Relaxed structures from a DFT study of the gas-phase ligand exchange NbF5 + Si2H6 → NbHF4 + SiH3SiH2F

They can include metastable forms and fragments. Learned potentials proposed many of the starting structures.

The products' complex (5 F, 6 H, 1 Nb and 2 Si atoms, singlet), relaxed in ωB97X-D3(BJ):
14
pbc="F F F"
Nb 1.499 1.091 1.024
F 1.726 1.816 2.692
F 2.953 -0.068 1.135
F 2.225 2.141 -0.323
F 1.033 0.061 -1.047
F -0.247 1.742 0.803
Si -2.168 -0.464 -0.364
H -2.534 0.856 -0.93
H -2.186 -0.444 1.116
H -3.128 -1.491 -0.856
Si -0.104 -1.141 -1.207
H 0.467 -2.341 -0.556
H 0.618 -0.412 1.186
H -0.154 -1.347 -2.674
